Relaxed structures: GaN/Al0.125Ga0.875N on ZnO(0001)

Each layer is strained to the substrate's lattice, and an alloy is one quasirandom cell.

A superlattice of the two layers (Al3Ga45N48), relaxed in r2SCAN:
96
Lattice="6.456 0 0 -3.228 5.5911 0 0 0 30.7788" pbc="T T T"
N 0 1.866 0.66
N 3.228 1.863 0.662
N -1.611 4.658 0.657
N 1.611 4.658 0.657
Ga 1.614 0.931 1.273
Ga 4.842 0.931 1.273
Ga 0 3.728 1.277
Ga 3.228 3.728 1.271
N 1.614 0.932 3.229
N 4.842 0.932 3.229
N 0 3.728 3.232
N 3.228 3.728 3.228
Ga 0 1.863 3.844
Ga 3.228 1.864 3.842
Ga -1.614 4.659 3.844
Ga 1.614 4.659 3.844
N 0 1.864 5.8
N 3.228 1.864 5.799
N -1.614 4.659 5.8
N 1.614 4.659 5.8
Ga 1.614 0.932 6.414
Ga 4.842 0.932 6.414
Ga 0 3.727 6.414
Ga 3.228 3.727 6.414
N 1.615 0.932 8.371
N 4.841 0.932 8.371
N 0 3.728 8.371
N 3.228 3.727 8.372
Ga 0 1.863 8.985
Ga 3.228 1.864 8.988
Ga -1.614 4.66 8.985
Ga 1.614 4.66 8.985
N 0 1.863 10.942
N 3.228 1.864 10.948
N -1.615 4.66 10.943
N 1.615 4.66 10.943
Ga 1.612 0.931 11.562
Ga 4.844 0.931 11.562
Ga 0 3.727 11.555
Ga 3.228 3.729 11.562
N 1.612 0.93 13.522
N 4.844 0.93 13.522
N 0 3.728 13.511
N 3.228 3.731 13.522
Ga 0 1.868 14.141
Ga 3.228 1.864 14.127
Ga -1.61 4.657 14.138
Ga 1.61 4.657 14.138
N 0 1.905 16.1
N 3.228 1.865 16.079
N -1.578 4.638 16.101
N 1.578 4.638 16.101
Ga 1.615 0.93 16.691
Ga 4.841 0.93 16.691
Al 0 3.728 16.691
Ga 3.228 3.729 16.692
N 1.615 0.932 18.644
N 4.841 0.932 18.644
N 0 3.728 18.589
N 3.228 3.727 18.649
Ga 0 1.871 19.242
Ga -1.607 4.657 19.247
Ga 1.607 4.657 19.247
Ga 3.228 1.862 19.26
N 0 1.866 21.196
N 3.228 1.86 21.219
N -1.609 4.66 21.207
N 1.609 4.66 21.207
Ga 1.608 0.932 21.827
Ga 4.848 0.932 21.827
Ga 0 3.723 21.828
Ga 3.228 3.73 21.815
N 1.575 0.951 23.79
N 4.881 0.951 23.79
N 0 3.685 23.784
N 3.228 3.731 23.769
Al 0 1.867 24.384
Ga 3.228 1.863 24.371
Ga -1.61 4.658 24.383
Ga 1.61 4.658 24.383
N 0 1.907 26.287
N 3.228 1.864 26.32
N -1.578 4.639 26.341
N 1.578 4.639 26.341
Ga 1.608 0.935 26.921
Ga 4.848 0.935 26.921
Al 0 3.721 26.92
Ga 3.228 3.729 26.928
N 0 3.724 28.821
N 1.611 0.933 28.875
N 4.845 0.933 28.875
N 3.228 3.728 28.88
Ga 0 1.87 29.483
Ga 3.228 1.863 29.486
Ga -1.607 4.656 29.478
Ga 1.607 4.656 29.478
